Relaxed surfaces of Mn4Ni15Sb (P4/mmm)

Miller indices refer to the conventional cell with roughly a = 3.6 Å, c = 17.9 Å. A slab's termination, or an adsorbate's site, needn't be the most stable one. Unless it was free, the lattice is the bulk crystal's, which may come from another functional.

A (001) slab (8 Mn, 30 Ni and 2 Sb atoms, net moment 48.2 μB), relaxed in r2SCAN:
40
Lattice="5.0777 0 0 0 5.0777 0 0 0 32.0769" pbc="T T F"
Sb 0 0 7.25
Ni 2.539 0 7.507
Ni 1.28 1.319 9.048
Ni 3.798 1.319 9.048
Ni 1.28 3.759 9.048
Ni 3.798 3.759 9.048
Mn 0 0 10.781
Ni 2.539 0 10.765
Ni 0 2.539 10.785
Mn 2.539 2.539 10.829
Ni 1.27 1.265 12.54
Ni 3.808 1.265 12.54
Ni 1.27 3.813 12.54
Ni 3.808 3.813 12.54
Mn 0 0 14.294
Ni 2.539 0 14.289
Ni 0 2.539 14.283
Mn 2.539 2.539 14.292
Ni 1.269 1.269 16.038
Ni 3.808 1.269 16.038
Ni 1.269 3.808 16.038
Ni 3.808 3.808 16.038
Mn 0 0 17.785
Ni 2.539 0 17.794
Ni 0 2.539 17.788
Mn 2.539 2.539 17.783
Ni 1.269 1.274 19.537
Ni 3.809 1.274 19.537
Ni 1.269 3.803 19.537
Ni 3.809 3.803 19.537
Mn 0 0 21.248
Ni 2.539 0 21.292
Ni 0 2.539 21.312
Mn 2.539 2.539 21.296
Ni 1.259 1.22 23.029
Ni 3.819 1.22 23.029
Ni 1.259 3.857 23.029
Ni 3.819 3.857 23.029
Ni 0 2.539 24.57
Sb 2.539 2.539 24.827

A (001) slab with H added as an adsorbate (1 H, 16 Mn, 60 Ni and 4 Sb atoms, net moment 96.6 μB), relaxed in r2SCAN with the first 44 atoms held:
81
Lattice="5.0777 5.0777 0 -5.0777 5.0777 0 0 0 32.0769" pbc="T T F"
Sb 0 0 6
Sb 0 5.078 6
Ni -2.539 5.078 6.257
Ni 2.539 5.078 6.257
Ni -1.28 1.319 7.798
Ni 1.28 1.319 7.798
Ni -1.28 3.759 7.798
Ni 1.28 3.759 7.798
Ni -1.28 6.396 7.798
Ni 1.28 6.396 7.798
Ni -1.28 8.837 7.798
Ni 1.28 8.837 7.798
Mn 0 0 9.531
Ni 0 2.539 9.535
Ni -2.539 5.078 9.515
Mn 0 5.078 9.531
Ni 2.539 5.078 9.515
Ni 0 7.617 9.535
Mn -2.539 2.539 9.579
Mn 2.539 2.539 9.579
Ni -3.808 3.813 11.29
Ni -1.27 3.813 11.29
Ni 1.27 3.813 11.29
Ni 3.808 3.813 11.29
Ni -3.808 6.342 11.29
Ni -1.27 6.342 11.29
Ni 1.27 6.342 11.29
Ni 3.808 6.342 11.29
Mn 0 0 13.044
Mn -2.539 2.539 13.042
Ni 0 2.539 13.033
Mn 2.539 2.539 13.042
Ni -2.539 5.078 13.039
Mn 0 5.078 13.044
Ni 2.539 5.078 13.039
Ni 0 7.617 13.033
Ni -1.269 1.269 14.788
Ni 1.269 1.269 14.788
Ni -3.808 3.808 14.788
Ni -1.269 3.808 14.788
Ni 1.269 3.808 14.788
Ni 3.808 3.808 14.788
Ni -1.269 6.347 14.788
Ni 1.269 6.347 14.788
Mn 0 0.001 16.534
Mn -2.539 2.539 16.534
Ni 0 2.539 16.539
Mn 2.539 2.539 16.534
Ni -2.54 5.078 16.544
Mn 0 5.078 16.534
Ni 2.54 5.078 16.544
Ni 0 7.617 16.539
Ni -1.266 1.273 18.29
Ni 1.267 1.273 18.29
Ni -1.27 3.806 18.287
Ni 1.271 3.806 18.287
Ni -1.27 6.352 18.287
Ni 1.271 6.352 18.287
Ni -1.266 8.884 18.29
Ni 1.267 8.884 18.29
Mn 0 0.002 20.004
Mn -2.538 2.54 20.042
Mn 2.539 2.54 20.042
Ni -2.537 5.079 20.048
Mn 0.001 5.079 20.004
Ni 2.538 5.079 20.048
Ni 0 2.553 20.058
Ni 0 7.605 20.058
Ni -3.813 3.841 21.805
Ni 3.814 3.841 21.805
Ni -1.262 3.855 21.781
Ni 1.263 3.855 21.78
Ni -3.813 6.318 21.805
Ni -1.262 6.304 21.78
Ni 1.263 6.304 21.78
Ni 3.814 6.318 21.805
H 0.001 0.002 22.043
Ni 0 2.582 23.353
Ni 0 7.578 23.353
Sb -2.538 2.541 23.599
Sb 2.539 2.541 23.599

A (001) slab with H added as an adsorbate (1 H, 16 Mn, 60 Ni and 4 Sb atoms, net moment 96.1 μB), relaxed in r2SCAN with the first 44 atoms held:
81
Lattice="5.0777 5.0777 0 -5.0777 5.0777 0 0 0 32.0769" pbc="T T F"
Sb 0 0 6
Sb 0 5.078 6
Ni -2.539 5.078 6.257
Ni 2.539 5.078 6.257
Ni -1.28 1.319 7.798
Ni 1.28 1.319 7.798
Ni -1.28 3.759 7.798
Ni 1.28 3.759 7.798
Ni -1.28 6.396 7.798
Ni 1.28 6.396 7.798
Ni -1.28 8.837 7.798
Ni 1.28 8.837 7.798
Mn 0 0 9.531
Ni 0 2.539 9.535
Ni -2.539 5.078 9.515
Mn 0 5.078 9.531
Ni 2.539 5.078 9.515
Ni 0 7.617 9.535
Mn -2.539 2.539 9.579
Mn 2.539 2.539 9.579
Ni -3.808 3.813 11.29
Ni -1.27 3.813 11.29
Ni 1.27 3.813 11.29
Ni 3.808 3.813 11.29
Ni -3.808 6.342 11.29
Ni -1.27 6.342 11.29
Ni 1.27 6.342 11.29
Ni 3.808 6.342 11.29
Mn 0 0 13.044
Mn -2.539 2.539 13.042
Ni 0 2.539 13.033
Mn 2.539 2.539 13.042
Ni -2.539 5.078 13.039
Mn 0 5.078 13.044
Ni 2.539 5.078 13.039
Ni 0 7.617 13.033
Ni -1.269 1.269 14.788
Ni 1.269 1.269 14.788
Ni -3.808 3.808 14.788
Ni -1.269 3.808 14.788
Ni 1.269 3.808 14.788
Ni 3.808 3.808 14.788
Ni -1.269 6.347 14.788
Ni 1.269 6.347 14.788
Mn 0 0 16.535
Ni 0 2.538 16.537
Ni -2.539 5.078 16.543
Mn 0 5.079 16.534
Ni 2.539 5.078 16.543
Mn -2.538 7.616 16.532
Ni 0 7.617 16.538
Mn 2.538 7.616 16.532
Ni -1.271 1.275 18.287
Ni 1.271 1.275 18.287
Ni -1.271 3.804 18.284
Ni 1.271 3.804 18.284
Ni -1.269 6.352 18.288
Ni 1.269 6.352 18.288
Ni -1.269 8.881 18.288
Ni 1.269 8.881 18.288
Ni 0 2.544 20.049
Ni -2.537 5.077 20.048
Mn 0 5.075 19.999
Ni 2.537 5.077 20.048
Mn -2.533 7.619 20.044
Mn 2.533 7.619 20.044
Mn 0 10.154 19.993
Ni 0 7.611 20.074
Ni -1.26 3.847 21.776
Ni 1.26 3.847 21.776
Ni -3.794 3.892 21.809
Ni 3.794 3.892 21.809
Ni -3.818 6.327 21.764
Ni -1.256 6.292 21.782
Ni 1.256 6.292 21.782
Ni 3.818 6.327 21.764
H 0 9.183 22.856
Ni 0 2.537 23.329
Ni 0 7.616 23.365
Sb -2.545 7.584 23.586
Sb 2.545 7.584 23.586

A (001) slab with H added as an adsorbate (1 H, 16 Mn, 60 Ni and 4 Sb atoms, net moment 96.2 μB), relaxed in r2SCAN with the first 44 atoms held:
81
Lattice="5.0777 5.0777 0 -5.0777 5.0777 0 0 0 32.0769" pbc="T T F"
Sb 0 0 6
Sb 0 5.078 6
Ni -2.539 5.078 6.257
Ni 2.539 5.078 6.257
Ni -1.28 1.319 7.798
Ni 1.28 1.319 7.798
Ni -1.28 3.759 7.798
Ni 1.28 3.759 7.798
Ni -1.28 6.396 7.798
Ni 1.28 6.396 7.798
Ni -1.28 8.837 7.798
Ni 1.28 8.837 7.798
Mn 0 0 9.531
Ni 0 2.539 9.535
Ni -2.539 5.078 9.515
Mn 0 5.078 9.531
Ni 2.539 5.078 9.515
Ni 0 7.617 9.535
Mn -2.539 2.539 9.579
Mn 2.539 2.539 9.579
Ni -3.808 3.813 11.29
Ni -1.27 3.813 11.29
Ni 1.27 3.813 11.29
Ni 3.808 3.813 11.29
Ni -3.808 6.342 11.29
Ni -1.27 6.342 11.29
Ni 1.27 6.342 11.29
Ni 3.808 6.342 11.29
Mn 0 0 13.044
Mn -2.539 2.539 13.042
Ni 0 2.539 13.033
Mn 2.539 2.539 13.042
Ni -2.539 5.078 13.039
Mn 0 5.078 13.044
Ni 2.539 5.078 13.039
Ni 0 7.617 13.033
Ni -1.269 1.269 14.788
Ni 1.269 1.269 14.788
Ni -3.808 3.808 14.788
Ni -1.269 3.808 14.788
Ni 1.269 3.808 14.788
Ni 3.808 3.808 14.788
Ni -1.269 6.347 14.788
Ni 1.269 6.347 14.788
Mn -2.539 2.54 16.533
Ni 0 2.539 16.539
Mn 2.539 2.538 16.533
Mn -5.076 5.078 16.533
Ni -2.539 5.078 16.545
Mn -0.002 5.078 16.533
Ni 2.539 5.078 16.542
Ni 0 7.617 16.539
Ni -1.268 1.271 18.285
Ni 1.269 1.274 18.291
Ni -1.269 3.804 18.291
Ni 1.268 3.806 18.285
Ni 1.268 6.349 18.285
Ni -1.269 6.351 18.291
Ni -1.268 8.884 18.285
Ni 1.269 8.882 18.291
Mn 2.539 2.555 20.041
Ni -2.539 5.078 20.04
Mn 0.006 5.078 20.004
Mn 5.072 5.078 20.004
Mn 2.539 7.601 20.041
Ni 0 2.539 20.06
Ni 2.539 5.078 20.052
Ni 0 7.617 20.06
Ni -3.821 3.834 21.801
Ni -1.257 3.834 21.801
Ni 1.25 3.857 21.786
Ni 3.827 3.857 21.786
Ni -3.821 6.321 21.801
Ni -1.257 6.321 21.801
Ni 1.25 6.299 21.786
Ni 3.827 6.299 21.786
H -2.539 5.078 21.855
Ni 0 2.539 23.35
Ni 0 7.617 23.35
Sb 2.539 2.613 23.601
Sb 2.539 7.542 23.601

A (001) slab with O added as an adsorbate (16 Mn, 60 Ni, 1 O and 4 Sb atoms, net moment 97.5 μB), relaxed in r2SCAN with the first 44 atoms held:
81
Lattice="5.0777 5.0777 0 -5.0777 5.0777 0 0 0 32.0769" pbc="T T F"
Sb 0 0 6
Sb 0 5.078 6
Ni -2.539 5.078 6.257
Ni 2.539 5.078 6.257
Ni -1.28 1.319 7.798
Ni 1.28 1.319 7.798
Ni -1.28 3.759 7.798
Ni 1.28 3.759 7.798
Ni -1.28 6.396 7.798
Ni 1.28 6.396 7.798
Ni -1.28 8.837 7.798
Ni 1.28 8.837 7.798
Mn 0 0 9.531
Ni 0 2.539 9.535
Ni -2.539 5.078 9.515
Mn 0 5.078 9.531
Ni 2.539 5.078 9.515
Ni 0 7.617 9.535
Mn -2.539 2.539 9.579
Mn 2.539 2.539 9.579
Ni -3.808 3.813 11.29
Ni -1.27 3.813 11.29
Ni 1.27 3.813 11.29
Ni 3.808 3.813 11.29
Ni -3.808 6.342 11.29
Ni -1.27 6.342 11.29
Ni 1.27 6.342 11.29
Ni 3.808 6.342 11.29
Mn 0 0 13.044
Mn -2.539 2.539 13.042
Ni 0 2.539 13.033
Mn 2.539 2.539 13.042
Ni -2.539 5.078 13.039
Mn 0 5.078 13.044
Ni 2.539 5.078 13.039
Ni 0 7.617 13.033
Ni -1.269 1.269 14.788
Ni 1.269 1.269 14.788
Ni -3.808 3.808 14.788
Ni -1.269 3.808 14.788
Ni 1.269 3.808 14.788
Ni 3.808 3.808 14.788
Ni -1.269 6.347 14.788
Ni 1.269 6.347 14.788
Mn 0 0 16.537
Mn -2.539 2.539 16.533
Ni 0 2.54 16.538
Mn 2.539 2.539 16.533
Ni -2.54 5.078 16.543
Mn 0 5.078 16.533
Ni 2.54 5.078 16.543
Ni 0 7.615 16.538
Ni -1.27 1.277 18.29
Ni 1.27 1.277 18.29
Ni -1.27 3.808 18.29
Ni 1.27 3.808 18.29
Ni -1.27 6.347 18.29
Ni 1.27 6.347 18.29
Ni -1.27 8.878 18.29
Ni 1.27 8.878 18.29
Mn 0 0 19.984
Mn -2.539 2.539 20.037
Mn 2.539 2.539 20.037
Mn 0 5.078 20.019
Ni 0 2.559 20.064
Ni -2.54 5.078 20.056
Ni 2.54 5.078 20.056
Ni 0 7.597 20.064
Ni -3.798 3.806 21.841
Ni -1.28 3.847 21.784
Ni 1.28 3.847 21.784
Ni 3.798 3.806 21.841
Ni -3.798 6.35 21.841
Ni -1.28 6.308 21.784
Ni 1.28 6.308 21.784
Ni 3.798 6.35 21.841
O 0 0 22.464
Ni 0 2.646 23.397
Ni 0 7.509 23.397
Sb -2.539 2.539 23.661
Sb 2.539 2.539 23.661

A (001) slab (4 Mn, 15 Ni and 1 Sb atoms, net moment 23.9 μB), relaxed in r2SCAN with the first 8 atoms held:
20
Lattice="3.5905 0 0 0 3.5905 0 0 0 30.1768" pbc="T T F"
Mn 0 0 12.39
Ni 1.795 1.795 12.388
Ni 1.795 0 14.138
Ni 0 1.795 14.138
Mn 0 0 15.887
Ni 1.795 1.795 15.888
Ni 1.795 0 17.637
Ni 0 1.795 17.637
Ni 1.795 0 7.188
Ni 0 1.795 7.188
Mn 0 0 8.9
Ni 1.795 1.795 8.857
Ni 1.795 0 10.642
Ni 0 1.795 10.642
Mn 0 0 19.375
Ni 1.795 1.795 19.397
Ni 1.795 0 21.124
Ni 0 1.795 21.124
Ni 1.795 1.795 22.825
Sb 0 0 23.154

A (001) slab (16 Mn, 60 Ni and 4 Sb atoms, net moment 96.1 μB), relaxed in r2SCAN:
80
Lattice="5.0777 0 0 0 10.1555 0 0 0 32.0769" pbc="T T F"
Sb 2.539 2.727 7.159
Sb 0 9.968 7.159
Ni 2.539 0.07 7.404
Ni 0 2.469 7.404
Ni 1.246 3.868 9.036
Ni 3.832 3.868 9.036
Ni 1.293 8.827 9.036
Ni 3.785 8.827 9.036
Ni 1.269 1.269 9.062
Ni 3.808 1.269 9.062
Ni 1.269 6.347 9.104
Ni 3.808 6.347 9.104
Ni 0 2.552 10.768
Mn 2.539 2.561 10.781
Mn 0 5.087 10.823
Ni 2.539 5.083 10.766
Ni 0 7.611 10.766
Mn 2.539 7.607 10.823
Mn 0 10.133 10.781
Ni 2.539 10.142 10.768
Ni 1.269 1.269 12.519
Ni 3.808 1.269 12.519
Ni 1.271 3.809 12.541
Ni 3.807 3.809 12.541
Ni 1.268 8.886 12.541
Ni 3.81 8.886 12.541
Ni 1.269 6.347 12.558
Ni 3.808 6.347 12.558
Mn 0 0.004 14.287
Ni 2.539 0.002 14.282
Ni 0 2.536 14.282
Mn 2.539 2.534 14.287
Mn 0 5.074 14.298
Ni 2.539 5.076 14.291
Ni 0 7.619 14.291
Mn 2.539 7.621 14.298
Ni 1.269 1.269 16.035
Ni 3.808 1.269 16.035
Ni 1.269 3.808 16.038
Ni 3.808 3.808 16.038
Ni 1.269 6.347 16.042
Ni 3.808 6.347 16.042
Ni 1.269 8.886 16.038
Ni 3.808 8.886 16.038
Ni 0 2.541 17.786
Mn 2.539 2.543 17.779
Mn 0 5.082 17.79
Ni 2.539 5.08 17.795
Ni 0 7.614 17.795
Mn 2.539 7.612 17.79
Mn 0 10.151 17.779
Ni 2.539 10.153 17.786
Ni 1.269 1.269 19.519
Ni 3.808 1.269 19.519
Ni 1.268 3.808 19.536
Ni 3.81 3.808 19.536
Ni 1.271 8.887 19.536
Ni 3.807 8.887 19.536
Ni 1.269 6.347 19.558
Ni 3.808 6.347 19.558
Mn 0 0.009 21.254
Ni 2.539 0.006 21.31
Ni 0 2.533 21.31
Mn 2.539 2.53 21.254
Mn 0 5.056 21.296
Ni 2.539 5.064 21.309
Ni 0 7.63 21.309
Mn 2.539 7.639 21.296
Ni 1.269 1.269 22.973
Ni 3.808 1.269 22.973
Ni 1.293 3.749 23.041
Ni 3.785 3.749 23.041
Ni 1.269 6.347 23.015
Ni 3.808 6.347 23.015
Ni 1.246 8.946 23.041
Ni 3.832 8.946 23.041
Ni 2.539 5.147 24.673
Ni 0 7.547 24.673
Sb 0 4.89 24.918
Sb 2.539 7.804 24.918
